Relaxed structures from a DFT study of pyridine adsorbed on Si(111), with one H on each top Si atom

They can include metastable forms and reference structures, such as a clean host or a free molecule. Learned potentials proposed many of the starting structures, and made any amorphous part.

A slab (C5H23NSi54), relaxed in r2SCAN+rVV10 with the first 27 atoms held:
83
Lattice="11.531 0 0 -5.7655 9.9862 0 0 0 31" pbc="T T F"
H 1.922 1.11 5
H 5.766 1.11 5
H 9.609 1.11 5
H 0 4.438 5
H 3.844 4.438 5
H 7.687 4.438 5
H -1.922 7.767 5
H 1.922 7.767 5
H 5.766 7.767 5
Si 1.922 1.11 6.496
Si 5.766 1.11 6.496
Si 9.609 1.11 6.496
Si 0 4.438 6.496
Si 3.844 4.438 6.496
Si 7.687 4.438 6.496
Si -1.922 7.767 6.496
Si 1.922 7.767 6.496
Si 5.766 7.767 6.496
Si 0 0 7.28
Si 3.844 0 7.28
Si 7.687 0 7.28
Si -1.922 3.329 7.28
Si 1.922 3.329 7.28
Si 5.766 3.329 7.28
Si -3.844 6.657 7.28
Si 0 6.657 7.28
Si 3.844 6.657 7.28
Si 0.001 0.002 9.629
Si 3.844 0 9.63
Si 7.687 0.002 9.629
Si -1.921 3.329 9.631
Si 1.923 3.328 9.629
Si 5.767 3.328 9.63
Si -3.842 6.657 9.63
Si 0 6.658 9.63
Si 3.844 6.654 9.624
Si 0.002 2.221 10.42
Si 3.845 2.219 10.417
Si 7.689 2.22 10.424
Si -1.921 5.548 10.42
Si 1.923 5.548 10.413
Si 5.766 5.548 10.413
Si -3.843 8.877 10.417
Si 0.001 8.877 10.417
Si 3.845 8.872 10.402
Si 3.845 8.871 12.746
Si 0 2.221 12.774
Si 3.845 2.219 12.77
Si 7.692 2.221 12.779
Si -1.92 5.548 12.772
Si 1.921 5.546 12.763
Si 5.77 5.546 12.763
Si -3.842 8.876 12.77
Si 0.002 8.876 12.77
Si 1.922 1.11 13.531
Si 5.769 1.109 13.533
Si 9.613 1.095 13.515
Si 0.002 4.441 13.536
Si 3.846 4.44 13.525
Si 7.689 4.442 13.538
Si -1.92 7.767 13.533
Si 1.928 7.766 13.523
Si 5.764 7.766 13.523
H 9.621 1.031 15.001
H 1.925 1.109 15.029
H 5.763 1.106 15.03
H 3.846 4.441 15.022
H 0.015 4.462 15.029
H 7.677 4.469 15.03
H -1.92 7.768 15.029
H 1.938 7.771 15.02
H 5.753 7.771 15.02
H 7.498 2.881 16.924
N 9.551 3.027 16.932
H 0.076 2.957 17.002
C 8.421 2.346 17.129
C -0.834 2.387 17.171
C 8.383 1.025 17.56
C 10.768 1.069 17.605
H 7.432 0.522 17.694
C 9.583 0.373 17.803
H 0.199 0.601 17.774
H 3.831 9.327 18.134

A slab (C5H23NSi54), relaxed in r2SCAN+rVV10 with the first 27 atoms held:
83
Lattice="11.531 0 0 -5.7655 9.9862 0 0 0 31" pbc="T T F"
H 1.922 1.11 5
H 5.766 1.11 5
H 9.609 1.11 5
H 0 4.438 5
H 3.844 4.438 5
H 7.687 4.438 5
H -1.922 7.767 5
H 1.922 7.767 5
H 5.766 7.767 5
Si 1.922 1.11 6.496
Si 5.766 1.11 6.496
Si 9.609 1.11 6.496
Si 0 4.438 6.496
Si 3.844 4.438 6.496
Si 7.687 4.438 6.496
Si -1.922 7.767 6.496
Si 1.922 7.767 6.496
Si 5.766 7.767 6.496
Si 0 0 7.28
Si 3.844 0 7.28
Si 7.687 0 7.28
Si -1.922 3.329 7.28
Si 1.922 3.329 7.28
Si 5.766 3.329 7.28
Si -3.844 6.657 7.28
Si 0 6.657 7.28
Si 3.844 6.657 7.28
Si 3.844 0 9.63
Si 7.686 0 9.63
Si -1.923 3.331 9.63
Si 1.922 3.329 9.629
Si 5.765 3.329 9.63
Si -3.843 6.656 9.63
Si -0.002 6.657 9.631
Si 3.843 6.657 9.629
Si 5.764 9.982 9.625
Si 0 2.214 10.404
Si 3.844 2.219 10.417
Si 7.688 2.219 10.416
Si -1.922 5.549 10.425
Si 1.922 5.549 10.415
Si 5.765 5.548 10.415
Si -3.844 8.876 10.413
Si 0 8.876 10.419
Si 3.843 8.876 10.417
Si 0 2.215 12.749
Si 3.844 2.219 12.769
Si 7.687 2.218 12.768
Si 1.921 5.549 12.766
Si 5.764 5.548 12.767
Si -1.92 5.551 12.781
Si -3.842 8.876 12.763
Si -0.001 8.876 12.772
Si 3.84 8.875 12.77
Si 1.919 1.109 13.524
Si 5.766 1.109 13.532
Si 9.613 1.111 13.525
Si 0.005 4.427 13.514
Si 3.842 4.439 13.529
Si 7.686 4.437 13.529
Si -1.923 7.773 13.539
Si 1.92 7.765 13.537
Si 5.767 7.768 13.526
H 1.91 1.114 15.021
H 5.768 1.112 15.028
H 9.621 1.118 15.023
H 0.028 4.378 15
H 3.841 4.441 15.026
H 7.668 4.432 15.026
H -1.93 7.802 15.031
H 1.925 7.769 15.032
H 5.771 7.766 15.024
H -2.388 6.101 16.764
C -1.478 5.572 17.035
N -0.35 6.283 16.985
C 0.781 5.654 17.308
H 1.689 6.248 17.255
H 9.056 3.706 17.413
C -1.528 4.232 17.4
C -0.343 3.591 17.732
C 0.839 4.318 17.687
H 1.79 3.861 17.931
H -0.339 2.545 18.014

A slab (C5H23NSi54), relaxed in r2SCAN+rVV10 with the first 27 atoms held:
83
Lattice="11.531 0 0 -5.7655 9.9862 0 0 0 31" pbc="T T F"
H 1.922 1.11 5
H 5.766 1.11 5
H 9.609 1.11 5
H 0 4.438 5
H 3.844 4.438 5
H 7.687 4.438 5
H -1.922 7.767 5
H 1.922 7.767 5
H 5.766 7.767 5
Si 1.922 1.11 6.496
Si 5.766 1.11 6.496
Si 9.609 1.11 6.496
Si 0 4.438 6.496
Si 3.844 4.438 6.496
Si 7.687 4.438 6.496
Si -1.922 7.767 6.496
Si 1.922 7.767 6.496
Si 5.766 7.767 6.496
Si 0 0 7.28
Si 3.844 0 7.28
Si 7.687 0 7.28
Si -1.922 3.329 7.28
Si 1.922 3.329 7.28
Si 5.766 3.329 7.28
Si -3.844 6.657 7.28
Si 0 6.657 7.28
Si 3.844 6.657 7.28
Si 0.001 0.001 9.63
Si 7.688 -0.001 9.63
Si -1.919 3.327 9.63
Si 1.92 3.328 9.63
Si 5.769 3.33 9.626
Si -3.842 6.655 9.628
Si 0.001 6.657 9.63
Si 3.844 6.657 9.63
Si -1.921 9.985 9.628
Si 0 2.219 10.427
Si 3.848 2.221 10.405
Si 7.689 2.219 10.415
Si -1.92 5.546 10.418
Si 1.923 5.546 10.417
Si 5.766 5.547 10.415
Si -3.843 8.873 10.411
Si 0.001 8.876 10.417
Si 3.845 8.876 10.418
Si 0.002 2.217 12.783
Si 3.849 2.219 12.751
Si 7.69 2.218 12.765
Si -1.919 5.545 12.77
Si 1.921 5.545 12.77
Si 5.767 5.546 12.767
Si -3.841 8.874 12.76
Si 0.001 8.876 12.77
Si 3.844 8.879 12.77
Si 1.935 1.106 13.511
Si 5.766 1.111 13.525
Si 9.607 1.11 13.54
Si 0.002 4.436 13.54
Si 3.845 4.433 13.525
Si 7.689 4.436 13.53
Si -1.922 7.766 13.529
Si 1.925 7.765 13.53
Si 5.768 7.766 13.525
H 1.987 1.096 14.996
H 5.757 1.116 15.022
H 9.582 1.115 15.032
H -0.001 4.449 15.035
H 3.846 4.424 15.022
H 7.687 4.436 15.026
H -1.925 7.77 15.026
H 1.925 7.765 15.027
H 5.77 7.756 15.022
H 5.099 9.891 16.847
N 0.225 1.752 17.019
C 0.262 0.42 17.081
H 1.309 3.489 17.232
C 1.355 2.405 17.296
H -4.398 8.598 17.441
C -4.365 9.68 17.413
C 2.545 1.774 17.64
C 2.568 0.388 17.7
H 3.433 2.36 17.846
H -2.288 9.844 17.956

A slab (C5H23NSi54), relaxed in r2SCAN+rVV10 with the first 27 atoms held:
83
Lattice="11.531 0 0 -5.7655 9.9862 0 0 0 31" pbc="T T F"
H 1.922 1.11 5
H 5.766 1.11 5
H 9.609 1.11 5
H 0 4.438 5
H 3.844 4.438 5
H 7.687 4.438 5
H -1.922 7.767 5
H 1.922 7.767 5
H 5.766 7.767 5
Si 1.922 1.11 6.496
Si 5.766 1.11 6.496
Si 9.609 1.11 6.496
Si 0 4.438 6.496
Si 3.844 4.438 6.496
Si 7.687 4.438 6.496
Si -1.922 7.767 6.496
Si 1.922 7.767 6.496
Si 5.766 7.767 6.496
Si 0 0 7.28
Si 3.844 0 7.28
Si 7.687 0 7.28
Si -1.922 3.329 7.28
Si 1.922 3.329 7.28
Si 5.766 3.329 7.28
Si -3.844 6.657 7.28
Si 0 6.657 7.28
Si 3.844 6.657 7.28
Si 0 -0.001 9.628
Si 3.844 0.001 9.63
Si -1.923 3.33 9.627
Si 1.924 3.328 9.63
Si 5.765 3.328 9.63
Si 0.001 6.656 9.63
Si 3.844 6.656 9.63
Si 7.688 6.654 9.627
Si 1.922 9.985 9.63
Si -0.002 2.22 10.409
Si 3.846 2.219 10.422
Si 7.688 2.219 10.414
Si -1.921 5.547 10.418
Si 1.923 5.546 10.421
Si 5.766 5.546 10.417
Si -3.843 8.872 10.408
Si 0 8.875 10.416
Si 3.845 8.875 10.417
Si -0.001 2.22 12.756
Si 3.843 2.219 12.777
Si 7.69 2.218 12.765
Si -1.918 5.545 12.77
Si 1.924 5.543 12.774
Si 5.763 5.545 12.769
Si -3.844 8.873 12.755
Si 0.002 8.873 12.768
Si 3.845 8.874 12.77
Si 1.915 1.103 13.508
Si 5.77 1.107 13.526
Si 9.614 1.109 13.526
Si 0.003 4.433 13.534
Si 3.845 4.437 13.544
Si 7.688 4.437 13.528
Si -1.923 7.767 13.527
Si 1.923 7.764 13.532
Si 5.77 7.765 13.527
H 1.88 1.082 14.993
H 5.792 1.102 15.023
H 9.618 1.114 15.023
H 0.001 4.426 15.03
H 3.847 4.445 15.038
H 7.687 4.433 15.025
H -1.927 7.77 15.024
H 1.922 7.769 15.028
H 5.777 7.771 15.024
H 4.412 2.442 16.878
C 3.489 1.911 17.097
N 2.389 2.662 17.189
H -1.343 9.962 17.166
C 3.496 0.531 17.259
C 1.243 2.031 17.45
H 0.358 2.657 17.516
C -3.47 9.875 17.531
C 1.143 0.655 17.628
H -3.507 8.8 17.657
H 0.181 0.199 17.831
